Relaxed crystal structures

Cs2NiO2 (I4/mmm), relaxed in r2SCAN+U+rVV10:
{"group": "I4/mmm", "cell": {"a": 4.336, "c": 13.553}, "sites": [["Cs", "4e", 0, 0, 0.3477], ["Ni", "2a", 0, 0, 0], ["O", "4e", 0, 0, 0.1248]]}

NiSiO3 (R-3), relaxed in r2SCAN+U+rVV10:
{"group": "R-3", "cell": {"a": 4.703, "c": 13.597}, "sites": [["Ni", "6c", 0, 0, 0.3558], ["Si", "6c", 0, 0, 0.1578], ["O", "18f", 0.322, 0.0326, 0.2393]]}
